Relaxed point defects in NiFe8 (R-3)

Each is one defect in a periodic cell, named by the atoms that it adds and removes. Nearby atoms may have rearranged, and its site needn't be the most stable one. Unless it was free, the lattice is the bulk crystal's, which may come from another functional.

One Fe vacancy (Fe63Ni8, net moment 177.1 μB), relaxed in r2SCAN:
71
Lattice="6.9808 4.0304 4.9442 -6.9808 4.0304 4.9442 0 -8.0607 4.9442" pbc="T T T"
Fe -0.034 -0.002 2.465
Ni -3.496 2.028 2.491
Fe 2.331 0.007 3.201
Fe -1.157 -2.012 3.295
Fe -1.157 2.009 3.296
Fe 1.174 -2.001 4.097
Fe -2.331 0.008 4.128
Fe 1.172 2.001 4.102
Fe 0.008 -4.028 4.942
Fe 0.005 0.001 4.942
Fe 3.495 2.014 4.946
Ni 0.007 4.025 4.944
Ni -3.492 -2.01 4.954
Ni 3.49 -2.021 4.953
Fe -3.526 2.083 4.977
Fe -1.142 -6.045 5.769
Fe 2.328 -4.056 5.774
Fe -1.161 -2.019 5.766
Fe -4.653 0.023 5.776
Fe 2.335 0 5.762
Fe -1.18 2.023 5.767
Fe 5.828 2.026 5.77
Fe 2.328 4.029 5.772
Fe -5.751 2.112 6.55
Fe 1.228 -6.144 6.552
Fe -2.324 -4.034 6.594
Fe 1.169 -2.022 6.585
Fe -2.325 -0.003 6.593
Fe 4.657 0.009 6.589
Fe 1.161 2.012 6.586
Fe -2.453 4.025 6.554
Fe 4.64 4.036 6.599
Ni 3.51 -6.013 7.443
Fe 0.015 -4.039 7.412
Fe -3.493 -2.028 7.434
Fe 3.494 -2.013 7.419
Ni -6.974 0.019 7.409
Ni 0.004 -0.005 7.413
Fe 3.488 2.019 7.425
Fe -0.018 4.028 7.404
Fe -3.47 1.97 7.454
Fe 2.329 -4.027 8.245
Fe -1.161 -2.018 8.24
Fe 5.815 -1.999 8.232
Fe -4.656 -0.013 8.247
Fe 2.328 -0.001 8.243
Fe -1.159 2.015 8.24
Fe 2.319 4.039 8.247
Fe -1.164 6.036 8.235
Fe -4.645 -4.026 8.354
Fe -2.284 -4.033 9.038
Fe -5.841 -2.01 9.048
Fe -2.334 4.028 9.049
Fe 4.674 -4.024 9.072
Fe 1.171 -2.017 9.064
Fe -2.328 -0.021 9.073
Fe 4.651 0.005 9.068
Fe 1.16 2.022 9.063
Fe 1.138 6.045 9.052
Ni -6.969 -4.026 9.89
Fe -3.533 -2.1 9.929
Fe 3.498 -2.011 9.903
Fe 0.002 -0.003 9.887
Fe 0.001 4.037 9.895
Fe -1.176 -2.029 10.713
Fe 2.325 0.005 10.722
Fe -1.16 2.014 10.709
Fe 1.166 -2.006 11.538
Fe -2.317 0.002 11.535
Fe 1.169 2.015 11.534
Fe 0.011 0.004 12.372

One Ni vacancy (Fe64Ni7, net moment 178.5 μB), relaxed in r2SCAN:
71
Lattice="6.9808 4.0304 4.9442 -6.9808 4.0304 4.9442 0 -8.0607 4.9442" pbc="T T T"
Fe 0.013 0.027 2.452
Fe -1.152 -1.99 3.291
Fe 2.333 0.016 3.294
Fe -1.15 2.036 3.295
Fe 1.179 -2.021 4.114
Fe -2.314 0.018 4.117
Fe 1.169 2.029 4.104
Fe 0.063 -4.104 4.894
Ni -3.477 -2 4.929
Fe 0.015 0.014 4.937
Fe -3.48 2.028 4.931
Fe 3.498 2.037 4.922
Fe -1.193 -6.018 5.794
Fe 2.359 -3.976 5.79
Fe -1.134 -2.014 5.751
Fe -4.645 0.007 5.777
Fe 2.344 0.02 5.761
Fe -1.157 2.029 5.761
Fe 5.823 2.049 5.755
Fe -4.619 4.008 5.793
Fe 2.331 4.046 5.757
Fe 1.166 -6.03 6.47
Fe -2.314 -4.018 6.583
Fe 1.177 -1.999 6.584
Fe -2.313 0.016 6.585
Fe 4.665 0.023 6.58
Fe -5.802 2.034 6.584
Fe 1.175 2.03 6.584
Fe -2.321 4.042 6.584
Fe 4.658 4.054 6.585
Ni -3.495 -6.012 7.418
Fe 0.018 -4.019 7.395
Fe -3.431 -2.001 7.37
Fe 3.516 -1.99 7.413
Ni 0.016 0.015 7.409
Ni 6.971 0.056 7.378
Fe -3.48 2.008 7.424
Fe 3.498 2.036 7.407
Fe 0.008 4.043 7.401
Fe 2.344 -4.016 8.232
Fe -1.15 -2.001 8.23
Fe 2.342 0.017 8.238
Fe -1.15 2.023 8.238
Fe 2.332 4.058 8.237
Fe -1.16 6.062 8.233
Fe -4.701 -3.908 8.28
Fe 5.939 -1.994 8.272
Fe -4.704 -0.093 8.268
Fe -2.33 -4.003 9.052
Fe 4.674 -3.987 9.054
Fe 1.179 -1.999 9.056
Fe -2.336 -0.001 9.058
Fe 4.681 0.011 9.052
Fe 1.176 2.038 9.065
Fe -2.313 4.044 9.054
Fe 1.167 6.078 9.057
Fe -6.92 -3.922 9.849
Fe -3.573 -2.004 9.846
Ni 0.007 -4.015 9.872
Fe 3.495 -1.988 9.883
Fe 0.01 0.019 9.874
Ni -3.473 2.032 9.881
Fe 0.013 4.046 9.879
Fe -1.165 -2.005 10.688
Fe 2.329 0.035 10.719
Fe -1.14 2.032 10.716
Fe 1.175 -1.996 11.527
Fe -2.315 0.015 11.525
Fe 1.166 2.035 11.635
Ni -3.492 -2 12.336
Fe -0.011 -0.022 12.322
